Relaxed point defects in Bi3ScS6 (R-3)

Each is one defect in a periodic cell, named by the atoms that it adds and removes. Nearby atoms may have rearranged, and its site needn't be the most stable one. Unless it was free, the lattice is the bulk crystal's, which may come from another functional.

Mo in place of one Sc atom (Bi18MoS36Sc5, charge +3), loosely relaxed in r2SCAN+rVV10:
60
Lattice="5.8703 -10.1676 0 -5.8703 -10.1676 0 0 0 -13.0884" pbc="T T T"
Mo 0.031 -0.062 -13.068
S -1.344 -15.302 -12.261
S 2.183 -13.836 -12.262
S -0.839 -11.519 -12.264
S 3.934 -9.887 -11.71
S -4.651 -8.649 -11.726
S 0.717 -1.827 -11.669
Bi 0.851 -9.525 -11.334
Bi -2.834 -6.146 -11.34
Bi 1.958 -4.673 -11.332
Sc -0.006 -13.552 -10.908
Bi -0.936 -17.62 -10.484
Bi 3.947 -12.33 -10.459
Bi -3.021 -10.696 -10.441
S -1.315 -8.407 -10.309
S 2.067 -7.101 -10.323
S -0.771 -4.84 -10.331
S 0.713 -15.621 -9.566
S -2.157 -13.149 -9.561
S 1.406 -11.88 -9.562
Sc -0.011 -6.78 -8.725
S -0.855 -18.316 -7.915
S 4.559 -11.936 -7.894
S -3.674 -10.428 -7.877
S 1.322 -5.174 -7.28
S 0.721 -8.72 -7.224
S -2.049 -6.445 -7.22
Bi 0.868 -16.258 -6.932
Bi -2.785 -12.983 -6.923
Bi 1.909 -11.437 -6.923
Sc -0.002 -20.33 -6.543
Bi 2.787 -7.352 -6.16
Bi -0.874 -4.081 -6.162
Bi -1.897 -8.896 -6.13
S 2.05 -13.895 -5.855
S -0.723 -11.617 -5.854
S -1.321 -15.166 -5.811
S 3.686 -9.897 -5.194
S -4.57 -8.386 -5.187
S 0.852 -2.019 -5.189
Sc 0.003 -13.557 -4.353
S -1.412 -8.473 -3.505
S 2.162 -7.154 -3.523
S -0.728 -4.727 -3.535
S -2.07 -13.253 -2.761
S 1.314 -11.941 -2.78
S 0.761 -15.49 -2.734
Bi 3.054 -9.594 -2.618
Bi -4.019 -7.976 -2.614
Bi 0.937 -2.736 -2.637
Sc -0.007 -6.787 -2.181
Bi -1.957 -15.698 -1.751
Bi 2.839 -14.169 -1.757
Bi -0.85 -10.813 -1.773
S -0.713 -18.512 -1.41
S 4.656 -11.695 -1.405
S -3.952 -10.469 -1.424
S 0.817 -8.813 -0.818
S -2.188 -6.481 -0.826
S 1.337 -5.043 -0.813

Mo in place of one Sc atom (Bi18MoS36Sc5, charge +1, atomic moments summing to 1.8 μB), relaxed in r2SCAN+rVV10:
60
Lattice="5.8703 -10.1676 0 -5.8703 -10.1676 0 0 0 -13.0884" pbc="T T T"
S -1.349 -15.282 -12.259
S 2.159 -13.873 -12.26
S -0.793 -11.535 -12.27
S -4.613 -8.636 -11.663
S 3.901 -9.864 -11.619
S 0.698 -1.864 -11.599
Bi 0.87 -9.5 -11.325
Bi -2.802 -6.19 -11.338
Bi 1.914 -4.659 -11.333
Sc -0.003 -13.555 -10.885
Bi -0.91 -17.62 -10.508
Bi 3.971 -12.32 -10.477
Bi -3.057 -10.729 -10.491
S -1.308 -8.399 -10.266
S 2.05 -7.101 -10.296
S -0.753 -4.857 -10.299
S 0.794 -15.605 -9.553
S -2.187 -13.249 -9.557
S 1.339 -11.818 -9.547
Sc -0.004 -6.785 -8.731
S -0.82 -18.317 -7.921
S 4.543 -11.909 -7.9
S -3.694 -10.461 -7.902
S 0.731 -8.709 -7.187
S -2.042 -6.455 -7.192
S 1.309 -5.173 -7.247
Bi 0.889 -16.266 -6.944
Bi -2.801 -12.998 -6.944
Bi 1.891 -11.418 -6.947
Sc -5.869 -10.166 -6.545
Bi -1.895 -8.915 -6.132
Bi 2.801 -7.339 -6.145
Bi -0.889 -4.074 -6.145
S 2.042 -13.883 -5.893
S -0.734 -11.627 -5.893
S -1.307 -15.166 -5.842
S 3.7 -9.872 -5.184
S -4.55 -8.423 -5.179
S 0.823 -2.018 -5.172
Sc 0.003 -13.555 -4.357
S -1.351 -8.518 -3.533
S 2.18 -7.086 -3.536
S -0.794 -4.735 -3.542
S 0.747 -15.481 -2.778
S -2.052 -13.238 -2.789
S 1.307 -11.941 -2.82
Bi 3.051 -9.59 -2.598
Bi -3.985 -8.018 -2.593
Bi 0.917 -2.725 -2.59
Sc -0.003 -6.781 -2.203
Bi -1.922 -15.681 -1.751
Bi -0.868 -10.837 -1.762
Bi 2.8 -14.15 -1.747
S -0.711 -18.472 -1.473
S -3.909 -10.485 -1.464
S 4.615 -11.699 -1.441
S 0.79 -8.799 -0.817
S -2.161 -6.466 -0.827
S 1.341 -5.051 -0.828
Mo -0.007 -0.017 0

Mo in place of one Sc atom (Bi18MoS36Sc5, charge -1, atomic moments summing to 1.9 μB), relaxed in r2SCAN+rVV10:
60
Lattice="5.8703 -10.1676 0 -5.8703 -10.1676 0 0 0 -13.0884" pbc="T T T"
S -1.347 -15.262 -12.259
S 2.161 -13.875 -12.258
S -0.774 -11.537 -12.268
S 3.878 -9.847 -11.591
S -4.589 -8.648 -11.604
S 0.705 -1.861 -11.564
Bi 0.885 -9.494 -11.346
Bi -2.81 -6.219 -11.339
Bi 1.906 -4.649 -11.332
Sc 0.009 -13.563 -10.875
Bi -0.885 -17.671 -10.509
Bi 4.001 -12.299 -10.496
Bi -3.074 -10.71 -10.448
S 2.038 -7.094 -10.276
S -0.753 -4.856 -10.29
S -1.309 -8.378 -10.242
S 0.834 -15.597 -9.546
S -2.18 -13.307 -9.533
S 1.328 -11.818 -9.548
Sc -0.008 -6.774 -8.734
S -0.821 -18.337 -7.932
S 4.534 -11.89 -7.909
S -3.691 -10.474 -7.884
S 0.735 -8.697 -7.168
S -2.032 -6.442 -7.162
S 1.284 -5.157 -7.228
Bi 0.915 -16.292 -6.956
Bi -2.813 -13.036 -6.961
Bi 1.877 -11.423 -6.947
Sc -5.867 -10.169 -6.542
Bi -1.881 -8.914 -6.135
Bi 2.812 -7.296 -6.131
Bi -0.913 -4.044 -6.129
S -1.286 -15.176 -5.865
S 2.032 -13.895 -5.92
S -0.738 -11.64 -5.913
S 3.693 -9.859 -5.208
S -4.536 -8.444 -5.175
S 0.827 -2 -5.154
Sc 0.004 -13.567 -4.352
S 2.178 -7.023 -3.558
S -1.336 -8.52 -3.533
S -0.839 -4.743 -3.54
S 0.749 -15.485 -2.793
S -2.041 -13.246 -2.807
S 1.306 -11.96 -2.846
Bi 3.06 -9.624 -2.648
Bi -4.008 -8.039 -2.58
Bi 0.88 -2.668 -2.571
Sc -0.014 -6.775 -2.213
Bi -1.909 -15.688 -1.751
Bi 2.806 -14.116 -1.748
Bi -0.886 -10.844 -1.741
S -0.715 -18.479 -1.523
S 4.582 -11.689 -1.492
S -3.881 -10.495 -1.494
S 0.779 -8.8 -0.82
S -2.164 -6.464 -0.829
S 1.343 -5.079 -0.822
Mo -0.003 -0.004 -0.003

Mo in place of one Sc atom (Bi18MoS36Sc5, charge -3), loosely relaxed in r2SCAN+rVV10:
60
Lattice="5.8703 -10.1676 0 -5.8703 -10.1676 0 0 0 -13.0884" pbc="T T T"
Mo -0.117 -0.382 -13.076
S -0.687 -11.568 -12.272
S -1.23 -15.287 -12.25
S 2.297 -13.734 -12.224
S 3.75 -9.592 -11.857
S -4.598 -12.242 -11.785
S -4.687 -8.941 -11.595
Bi -2.76 -6.148 -11.356
Bi 0.912 -9.468 -11.306
Bi 2.05 -4.74 -11.277
Bi 4.466 -12.019 -11.122
Sc 0.097 -13.55 -10.812
Bi -0.839 -17.73 -10.488
Bi -2.877 -10.791 -10.438
S -0.715 -4.852 -10.372
S -1.325 -8.303 -10.271
S 2.097 -7.186 -10.039
S 0.929 -15.583 -9.5
S -2.117 -13.396 -9.503
S 1.078 -11.668 -9.47
Sc -0.07 -6.736 -8.714
S -0.752 -18.37 -7.895
S -3.759 -10.516 -7.9
S 4.45 -11.95 -7.827
S 1.208 -5.085 -7.252
S 0.642 -8.672 -7.123
S -2.07 -6.427 -7.102
Bi 1.886 -11.435 -6.992
Bi 0.925 -16.28 -6.931
Bi -2.864 -12.954 -6.922
Sc -0.046 -0.138 -6.508
Bi 2.762 -7.283 -6.193
Bi -1.946 -8.91 -6.116
Bi -0.87 -3.881 -6.047
S -1.341 -15.162 -5.917
S 1.965 -13.869 -5.87
S -0.824 -11.621 -5.82
S 3.645 -9.779 -5.203
S -4.609 -8.468 -5.154
S 0.876 -2.037 -5.084
Sc -0.107 -13.588 -4.337
S 2.128 -6.931 -3.631
S -1.386 -8.546 -3.546
S -0.885 -4.714 -3.447
S 1.209 -11.946 -2.854
S 0.672 -15.537 -2.842
S -2.089 -13.345 -2.693
Bi 2.936 -9.592 -2.667
Bi -4.116 -8.031 -2.572
Sc -0.063 -6.774 -2.252
Bi 0.873 -2.635 -2.164
Bi 2.793 -14.072 -1.779
Bi -1.905 -15.816 -1.717
S 4.434 -11.646 -1.746
Bi -0.99 -10.85 -1.727
S -0.709 -18.658 -1.46
S -3.923 -10.48 -1.441
S -2.201 -6.435 -0.855
S 0.635 -8.815 -0.844
S 1.398 -5.3 -0.74

Mo in place of one Sc atom (Bi18MoS36Sc5, charge -2, atomic moments summing to 1.1 μB), loosely relaxed in r2SCAN+rVV10:
60
Lattice="5.8703 -10.1676 0 -5.8703 -10.1676 0 0 0 -13.0884" pbc="T T T"
Sc -5.864 -10.173 -13.086
S -1.322 -15.313 -12.254
S 2.169 -13.868 -12.261
S -0.807 -11.56 -12.278
S -4.573 -8.572 -11.568
S 3.838 -9.846 -11.543
S 0.736 -1.918 -11.518
Bi 0.878 -9.532 -11.314
Bi -2.815 -6.18 -11.311
Bi 1.961 -4.632 -11.308
Sc -0.002 -13.57 -10.877
Bi -0.919 -17.681 -10.448
Bi 4.019 -12.296 -10.439
Bi -3.099 -10.695 -10.439
S 2.033 -7.106 -10.296
S -0.733 -4.851 -10.273
S -1.296 -8.388 -10.222
S 0.801 -15.594 -9.51
S -2.15 -13.232 -9.53
S 1.355 -11.838 -9.544
Sc 0.01 -6.779 -8.709
S -0.747 -18.385 -7.823
S 4.527 -11.772 -7.82
S -3.783 -10.483 -7.828
S 0.798 -8.69 -7.18
S -2.024 -6.479 -7.162
S 1.29 -5.16 -7.23
Bi 1.903 -11.344 -6.95
Bi 0.955 -16.305 -6.917
Bi -2.883 -12.997 -6.931
Mo 5.87 -10.166 -6.532
Bi -0.949 -4.036 -6.179
Bi -1.9 -9 -6.131
Bi 2.893 -7.336 -6.146
S -1.275 -15.171 -5.865
S 2.034 -13.862 -5.924
S -0.784 -11.643 -5.894
S 3.773 -9.86 -5.259
S -4.509 -8.569 -5.258
S 0.752 -1.964 -5.255
Sc 0.001 -13.564 -4.375
S -0.795 -4.75 -3.573
S -1.349 -8.504 -3.538
S 2.165 -7.108 -3.542
S 1.309 -11.961 -2.856
S 0.742 -15.496 -2.818
S -2.031 -13.245 -2.799
Bi 3.113 -9.652 -2.64
Bi -4.017 -8.054 -2.64
Bi 0.916 -2.666 -2.643
Sc 0.008 -6.77 -2.201
Bi -1.949 -15.706 -1.77
Bi 2.822 -14.17 -1.767
Bi -0.871 -10.822 -1.773
S -0.729 -18.426 -1.558
S 4.581 -11.779 -1.509
S -3.829 -10.503 -1.541
S 0.809 -8.792 -0.813
S -2.163 -6.48 -0.818
S 1.332 -5.028 -0.824

Mo in place of one Sc atom (Bi18MoS36Sc5, atomic moments summing to 2.6 μB), relaxed in r2SCAN+rVV10:
60
Lattice="5.8703 -10.1676 0 -5.8703 -10.1676 0 0 0 -13.0884" pbc="T T T"
S -1.352 -15.266 -12.258
S 2.157 -13.879 -12.256
S -0.779 -11.538 -12.268
S 3.885 -9.856 -11.579
S -4.597 -8.62 -11.606
S 0.7 -1.876 -11.572
Bi 0.89 -9.495 -11.333
Bi -2.809 -6.213 -11.338
Bi 1.903 -4.644 -11.339
Sc 0 -13.559 -10.884
Bi -0.904 -17.654 -10.501
Bi 3.989 -12.308 -10.487
Bi -3.084 -10.716 -10.493
S -1.299 -8.39 -10.254
S 2.037 -7.095 -10.289
S -0.75 -4.859 -10.288
S 0.814 -15.59 -9.539
S -2.182 -13.266 -9.548
S 1.33 -11.814 -9.542
Sc -0.005 -6.782 -8.736
S -0.812 -18.316 -7.913
S 4.54 -11.903 -7.901
S -3.703 -10.469 -7.902
S 0.729 -8.704 -7.175
S -2.042 -6.46 -7.18
S 1.302 -5.175 -7.231
Bi 0.898 -16.26 -6.953
Bi -2.799 -13.009 -6.957
Bi 1.886 -11.415 -6.957
Sc -0.001 -0.001 -6.544
Bi -1.889 -8.923 -6.127
Bi 2.797 -7.328 -6.129
Bi -0.901 -4.078 -6.134
S -1.304 -15.162 -5.855
S 2.04 -13.879 -5.905
S -0.733 -11.633 -5.909
S 3.701 -9.868 -5.185
S -4.544 -8.433 -5.185
S 0.811 -2.021 -5.175
Sc 0.002 -13.557 -4.35
S -1.336 -8.523 -3.542
S 2.18 -7.072 -3.538
S -0.818 -4.747 -3.548
S 0.746 -15.479 -2.796
S -2.04 -13.243 -2.798
S 1.297 -11.947 -2.832
Bi 3.081 -9.621 -2.594
Bi -3.994 -8.029 -2.598
Bi 0.903 -2.683 -2.587
Sc -0.004 -6.778 -2.203
Bi -0.892 -10.843 -1.753
Bi -1.907 -15.691 -1.746
Bi 2.805 -14.123 -1.747
S -0.705 -18.461 -1.513
S 4.594 -11.718 -1.481
S -3.888 -10.482 -1.507
S 0.776 -8.799 -0.819
S -2.159 -6.459 -0.83
S 1.347 -5.07 -0.828
Mo -0.002 -0.002 0

Mo in place of one Sc atom (Bi18MoS36Sc5, charge +2, atomic moments summing to 0.9 μB), loosely relaxed in r2SCAN+rVV10:
60
Lattice="5.8703 -10.1676 0 -5.8703 -10.1676 0 0 0 -13.0884" pbc="T T T"
Mo 0.011 -0.037 -13.08
S -1.34 -15.291 -12.263
S 2.168 -13.846 -12.264
S -0.819 -11.526 -12.268
S 3.924 -9.879 -11.662
S -4.632 -8.643 -11.691
S 0.705 -1.845 -11.637
Bi 0.855 -9.509 -11.328
Bi -2.815 -6.162 -11.344
Bi 1.95 -4.666 -11.327
Sc -0.006 -13.548 -10.893
Bi -0.922 -17.613 -10.502
Bi 3.963 -12.337 -10.471
Bi -3.031 -10.721 -10.475
S -1.309 -8.386 -10.295
S 2.063 -7.099 -10.309
S -0.752 -4.843 -10.328
S 0.742 -15.614 -9.564
S -2.175 -13.21 -9.557
S 1.371 -11.849 -9.55
Sc -0.009 -6.779 -8.729
S -0.842 -18.318 -7.921
S 4.553 -11.925 -7.894
S -3.686 -10.445 -7.888
S 1.316 -5.17 -7.268
S 0.725 -8.714 -7.212
S -2.044 -6.448 -7.21
Bi 0.87 -16.264 -6.941
Bi -2.791 -12.981 -6.931
Bi 1.902 -11.432 -6.934
Sc 0 -20.331 -6.543
Bi 2.794 -7.35 -6.156
Bi -0.877 -4.076 -6.155
Bi -1.895 -8.903 -6.13
S 2.045 -13.893 -5.873
S -0.727 -11.622 -5.865
S -1.314 -15.17 -5.823
S 3.693 -9.884 -5.189
S -4.563 -8.397 -5.184
S 0.84 -2.019 -5.178
Sc 0.005 -13.56 -4.356
S -1.381 -8.494 -3.519
S 2.174 -7.118 -3.529
S -0.75 -4.73 -3.536
S -2.062 -13.248 -2.779
S 1.308 -11.955 -2.796
S 0.747 -15.491 -2.746
Bi 3.045 -9.595 -2.603
Bi -4.012 -7.985 -2.602
Bi 0.932 -2.736 -2.609
Sc -0.004 -6.789 -2.194
Bi -1.952 -15.686 -1.755
Bi -0.861 -10.829 -1.768
Bi 2.819 -14.16 -1.748
S -0.715 -18.485 -1.435
S 4.641 -11.705 -1.422
S -3.935 -10.473 -1.442
S 0.802 -8.809 -0.817
S -2.171 -6.477 -0.825
S 1.334 -5.051 -0.816

Mo in place of one Sc atom (Bi18MoS36Sc5, charge +3), loosely relaxed in HSE06:
60
Lattice="5.8703 -10.1676 0 -5.8703 -10.1676 0 0 0 -13.0884" pbc="T T T"
Mo -5.728 -10.38 -13.009
S 2.184 -13.851 -12.251
S -0.829 -11.519 -12.261
S -1.371 -15.322 -12.236
S 3.958 -9.947 -11.781
S -4.686 -8.671 -11.794
S 0.747 -1.867 -11.684
Bi 0.841 -9.568 -11.38
Bi -2.81 -6.087 -11.374
Bi 1.978 -4.76 -11.333
Sc -0.021 -13.566 -10.909
Bi -0.939 -17.653 -10.515
Bi 3.873 -12.292 -10.438
Bi -2.966 -10.635 -10.383
S -1.271 -8.465 -10.296
S 2.047 -7.134 -10.326
S -0.784 -4.886 -10.31
S 0.666 -15.659 -9.603
S -2.115 -13.058 -9.548
S 1.421 -11.925 -9.54
Sc -0.01 -6.79 -8.681
S -0.842 -18.294 -7.92
S 4.531 -11.899 -7.878
S -3.65 -10.418 -7.845
S 1.325 -5.168 -7.278
S 0.729 -8.709 -7.168
S -2.035 -6.451 -7.186
Bi 0.825 -16.252 -6.958
Bi -2.74 -12.932 -6.925
Bi 1.942 -11.469 -6.881
Sc -0.004 -20.304 -6.539
Bi -0.843 -4.092 -6.178
Bi -1.873 -8.846 -6.066
Bi 2.769 -7.363 -6.144
S 2.054 -13.884 -5.854
S -0.724 -11.613 -5.856
S -1.303 -15.163 -5.843
S 3.693 -9.863 -5.187
S -4.569 -8.35 -5.186
S 0.833 -2.021 -5.215
Sc -0.005 -13.551 -4.36
S -1.421 -8.474 -3.47
S 2.171 -7.122 -3.51
S -0.715 -4.726 -3.549
S -2.079 -13.284 -2.782
S 1.281 -11.951 -2.779
S 0.769 -15.457 -2.705
Bi 0.913 -2.732 -2.682
Bi 3.091 -9.54 -2.612
Bi -4.135 -7.916 -2.615
Sc -0.021 -6.789 -2.185
Bi -1.987 -15.701 -1.754
Bi 2.837 -14.155 -1.753
Bi -0.83 -10.816 -1.792
S -0.732 -18.498 -1.456
S -4.012 -10.468 -1.469
S 4.686 -11.674 -1.443
S 0.753 -8.827 -0.82
S -2.184 -6.412 -0.838
S 1.355 -5.071 -0.794

Mo in place of one Sc atom (Bi18MoS36Sc5, charge +2, atomic moments summing to 0.9 μB), relaxed in HSE06:
60
Lattice="5.8703 -10.1676 0 -5.8703 -10.1676 0 0 0 -13.0884" pbc="T T T"
Mo 0.009 -0.036 -13.081
S 2.171 -13.873 -12.252
S -0.794 -11.511 -12.257
S -1.362 -15.281 -12.25
S 3.946 -9.894 -11.668
S -4.658 -8.649 -11.698
S 0.709 -1.819 -11.634
Bi -2.786 -6.154 -11.362
Bi 0.835 -9.495 -11.344
Bi 1.941 -4.688 -11.347
Sc -0.006 -13.549 -10.891
Bi -0.904 -17.626 -10.484
Bi 3.976 -12.312 -10.456
Bi -3.057 -10.733 -10.461
S -1.294 -8.389 -10.3
S 2.052 -7.082 -10.318
S -0.759 -4.857 -10.336
S 0.714 -15.629 -9.57
S -2.18 -13.182 -9.568
S 1.395 -11.861 -9.561
Sc -0.009 -6.778 -8.719
S -0.818 -18.304 -7.912
S 4.531 -11.916 -7.886
S -3.685 -10.471 -7.885
S 0.727 -8.704 -7.187
S -2.036 -6.454 -7.185
S 1.306 -5.172 -7.243
Bi 0.845 -16.251 -6.952
Bi 1.893 -11.463 -6.951
Bi -2.767 -12.967 -6.949
Sc 0 -20.331 -6.543
Bi -1.886 -8.873 -6.116
Bi 2.768 -7.364 -6.14
Bi -0.852 -4.089 -6.141
S 2.036 -13.886 -5.896
S -0.73 -11.633 -5.891
S -1.306 -15.167 -5.846
S 3.69 -9.86 -5.196
S -4.54 -8.407 -5.193
S 0.82 -2.032 -5.185
Sc 0.005 -13.561 -4.364
S -1.404 -8.482 -3.512
S 2.178 -7.145 -3.52
S -0.718 -4.713 -3.527
S -2.055 -13.265 -2.771
S 1.292 -11.952 -2.787
S 0.755 -15.481 -2.74
Bi 3.068 -9.582 -2.622
Bi -4.02 -8.012 -2.619
Bi 0.913 -2.717 -2.623
Sc -0.004 -6.789 -2.196
Bi -0.84 -10.843 -1.751
Bi -1.945 -15.662 -1.735
Bi 2.788 -14.172 -1.728
S -0.716 -18.516 -1.438
S 4.663 -11.695 -1.411
S -3.954 -10.456 -1.43
S 0.779 -8.825 -0.828
S -2.174 -6.453 -0.836
S 1.358 -5.06 -0.832

Mo in place of one Sc atom (Bi18MoS36Sc5, charge +1, atomic moments summing to 1.8 μB), relaxed in HSE06:
60
Lattice="5.8703 -10.1676 0 -5.8703 -10.1676 0 0 0 -13.0884" pbc="T T T"
S 2.158 -13.898 -12.251
S -0.768 -11.523 -12.26
S -1.368 -15.271 -12.248
S -4.637 -8.648 -11.658
S 3.927 -9.878 -11.608
S 0.697 -1.84 -11.589
Bi -2.775 -6.176 -11.356
Bi 0.849 -9.488 -11.34
Bi 1.911 -4.68 -11.35
Sc -0.003 -13.554 -10.881
Bi -0.893 -17.633 -10.489
Bi 3.984 -12.295 -10.464
Bi -3.086 -10.744 -10.473
S -1.294 -8.4 -10.275
S 2.039 -7.085 -10.308
S -0.755 -4.87 -10.314
S 0.767 -15.617 -9.557
S -2.187 -13.224 -9.562
S 1.362 -11.83 -9.556
Sc -0.006 -6.785 -8.724
S -0.795 -18.304 -7.913
S 4.524 -11.899 -7.894
S -3.696 -10.485 -7.897
S 0.73 -8.698 -7.164
S -2.032 -6.46 -7.168
S 1.298 -5.179 -7.222
Bi 0.864 -16.251 -6.958
Bi -2.776 -12.981 -6.964
Bi 1.887 -11.449 -6.965
Sc 0 0 -6.544
Bi -1.89 -8.886 -6.116
Bi 2.774 -7.356 -6.126
Bi -0.864 -4.088 -6.13
S -1.299 -15.16 -5.866
S 2.031 -13.877 -5.917
S -0.734 -11.64 -5.919
S 3.698 -9.849 -5.191
S -4.529 -8.435 -5.189
S 0.798 -2.032 -5.178
Sc 0.005 -13.554 -4.362
S -1.37 -8.505 -3.526
S 2.181 -7.112 -3.529
S -0.767 -4.721 -3.534
S 0.75 -15.468 -2.767
S -2.041 -13.253 -2.777
S 1.291 -11.94 -2.81
Bi 3.081 -9.582 -2.617
Bi -3.993 -8.045 -2.613
Bi 0.899 -2.707 -2.602
Sc -0.002 -6.782 -2.206
Bi -1.917 -15.658 -1.735
Bi 2.773 -14.164 -1.731
Bi -0.849 -10.849 -1.747
S -0.707 -18.497 -1.49
S -3.933 -10.465 -1.474
S 4.637 -11.688 -1.439
S 0.766 -8.813 -0.827
S -2.162 -6.441 -0.836
S 1.362 -5.063 -0.839
Mo 5.863 -10.178 0.001

Mo in place of one Sc atom (Bi18MoS36Sc5, atomic moments summing to 2.6 μB), relaxed in HSE06:
60
Lattice="5.8703 -10.1676 0 -5.8703 -10.1676 0 0 0 -13.0884" pbc="T T T"
S -1.369 -15.255 -12.251
S 2.155 -13.899 -12.25
S -0.756 -11.527 -12.263
S 3.908 -9.858 -11.563
S -4.612 -8.633 -11.589
S 0.697 -1.854 -11.558
Bi -2.779 -6.195 -11.355
Bi 1.901 -4.674 -11.352
Bi 0.863 -9.48 -11.346
Sc 0 -13.559 -10.88
Bi -0.881 -17.671 -10.48
Bi 3.999 -12.277 -10.47
Bi -3.115 -10.727 -10.47
S -1.292 -8.387 -10.265
S 2.028 -7.088 -10.303
S -0.748 -4.868 -10.303
S -2.182 -13.246 -9.553
S 1.349 -11.823 -9.551
S 0.795 -15.601 -9.546
Sc -0.004 -6.781 -8.734
S -0.787 -18.305 -7.908
S 4.521 -11.891 -7.896
S -3.705 -10.492 -7.897
S 0.728 -8.693 -7.152
S -2.029 -6.464 -7.157
S 1.293 -5.182 -7.204
Bi 0.875 -16.244 -6.972
Bi -2.77 -12.994 -6.98
Bi 1.882 -11.446 -6.978
Sc -0.001 -0.001 -6.543
Bi -1.884 -8.892 -6.108
Bi 2.767 -7.344 -6.106
Bi -0.878 -4.094 -6.115
S -1.296 -15.156 -5.882
S 2.027 -13.874 -5.929
S -0.731 -11.645 -5.933
S 3.703 -9.846 -5.189
S -4.524 -8.445 -5.191
S 0.785 -2.032 -5.18
Sc 0.001 -13.557 -4.352
S -1.353 -8.514 -3.535
S 2.179 -7.091 -3.533
S -0.798 -4.735 -3.541
S 0.744 -15.47 -2.782
S -2.031 -13.249 -2.783
S 1.289 -11.951 -2.822
Bi 3.112 -9.61 -2.616
Bi -4.003 -8.06 -2.616
Bi 0.879 -2.666 -2.607
Sc -0.003 -6.778 -2.207
Bi -1.905 -15.662 -1.733
Bi 2.775 -14.142 -1.731
Bi -0.865 -10.857 -1.741
S -0.701 -18.483 -1.528
S 4.609 -11.705 -1.497
S -3.911 -10.479 -1.523
S 0.754 -8.81 -0.824
S -2.159 -6.439 -0.836
S 1.365 -5.081 -0.835
Mo -0.002 -0.001 0.001

Mo in place of one Sc atom (Bi18MoS36Sc5, charge -2, atomic moments summing to 1.3 μB), loosely relaxed in HSE06:
60
Lattice="5.8703 -10.1676 0 -5.8703 -10.1676 0 0 0 -13.0884" pbc="T T T"
Mo -0.03 -0.067 -13.077
S 2.051 -14.042 -12.296
S -0.686 -11.549 -12.281
S -1.365 -15.282 -12.225
S 3.917 -9.762 -11.577
S -4.628 -8.69 -11.573
S 0.774 -1.878 -11.582
Bi 0.861 -9.54 -11.322
Bi -2.84 -6.185 -11.341
Bi 1.995 -4.74 -11.293
Sc 0.015 -13.578 -10.835
Bi 4.107 -12.27 -10.774
Bi -3.069 -10.728 -10.463
Bi -0.877 -17.711 -10.43
S -0.794 -4.872 -10.339
S -1.269 -8.42 -10.244
S 2.052 -7.089 -10.149
S -2.187 -13.277 -9.57
S 1.331 -11.789 -9.591
S 0.879 -15.57 -9.482
Sc -0.079 -6.75 -8.712
S -0.748 -18.348 -7.883
S -3.724 -10.479 -7.93
S 4.468 -11.954 -7.849
S 1.222 -5.125 -7.22
S 0.688 -8.661 -7.14
S -2.069 -6.448 -7.12
Bi -2.834 -12.951 -6.96
Bi 1.936 -11.461 -7.013
Bi 0.904 -16.247 -6.931
Sc -0.031 -0.114 -6.533
Bi 2.742 -7.279 -6.151
Bi -1.904 -8.891 -6.133
Bi -0.83 -3.904 -6.04
S -1.333 -15.137 -5.917
S 1.973 -13.851 -5.918
S -0.799 -11.635 -5.909
S 3.673 -9.8 -5.215
S -4.555 -8.517 -5.182
S 0.889 -2.043 -5.164
Sc -0.073 -13.544 -4.358
S -1.345 -8.538 -3.558
S 2.165 -6.973 -3.597
S -0.838 -4.697 -3.439
S 0.78 -15.508 -2.915
S 1.265 -11.932 -2.879
S -2.057 -13.296 -2.711
Bi 3.07 -9.653 -2.672
Bi -4.05 -8.067 -2.642
Sc -0.021 -6.789 -2.259
Bi 0.878 -2.605 -2.24
Bi 2.803 -14.249 -1.799
Bi -0.849 -10.827 -1.765
Bi -1.946 -15.738 -1.746
S -0.686 -18.546 -1.555
S 4.488 -11.649 -1.5
S -3.892 -10.462 -1.445
S 0.707 -8.82 -0.844
S -2.161 -6.455 -0.844
S 1.446 -5.314 -0.764

Mo in place of one Sc atom (Bi18MoS36Sc5, charge -3), relaxed in HSE06:
60
Lattice="5.8703 -10.1676 0 -5.8703 -10.1676 0 0 0 -13.0884" pbc="T T T"
S -0.656 -11.557 -12.268
S -1.26 -15.263 -12.245
S 2.3 -13.764 -12.187
S -4.536 -12.244 -11.852
S 3.769 -9.628 -11.868
S -4.695 -8.984 -11.585
Bi 0.889 -9.461 -11.287
Bi -2.731 -6.107 -11.346
Bi 2.053 -4.783 -11.277
Bi 4.557 -12.019 -11.161
Sc 0.095 -13.544 -10.798
Bi -0.832 -17.814 -10.506
Bi -2.88 -10.821 -10.433
S -0.699 -4.879 -10.352
S -1.308 -8.319 -10.279
S 2.094 -7.197 -10.043
S 0.895 -15.588 -9.508
S -2.131 -13.382 -9.519
S 1.063 -11.651 -9.453
Sc -0.072 -6.767 -8.698
S -0.737 -18.399 -7.924
S -3.779 -10.555 -7.904
S 4.418 -11.966 -7.793
S 1.188 -5.108 -7.226
S 0.634 -8.665 -7.076
S -2.087 -6.459 -7.107
Bi 0.888 -16.271 -6.974
Bi 1.895 -11.467 -6.999
Bi -2.861 -12.933 -6.929
Sc -0.052 -0.144 -6.51
Bi -1.94 -8.885 -6.086
Bi 2.717 -7.272 -6.148
Bi -0.848 -3.891 -6.024
S -1.333 -15.173 -5.924
S 1.931 -13.88 -5.925
S -0.856 -11.639 -5.828
S 3.657 -9.738 -5.194
S -4.604 -8.499 -5.156
S 0.86 -2.057 -5.102
Sc -0.108 -13.581 -4.355
S 2.11 -6.906 -3.623
S -1.384 -8.533 -3.538
S -0.925 -4.696 -3.411
S 1.22 -11.929 -2.882
S 0.7 -15.506 -2.832
S -2.077 -13.33 -2.694
Bi 2.998 -9.549 -2.679
Bi -4.147 -8.044 -2.607
Sc -0.08 -6.752 -2.248
Bi 0.843 -2.562 -2.1
Bi 2.763 -14.123 -1.76
S 4.411 -11.621 -1.781
Bi -1.921 -15.725 -1.706
Bi -0.9 -10.836 -1.735
S -0.694 -18.651 -1.467
S -3.909 -10.453 -1.47
S 0.61 -8.795 -0.83
S -2.203 -6.403 -0.832
S 1.416 -5.299 -0.738
Mo -0.09 -0.397 -0.024
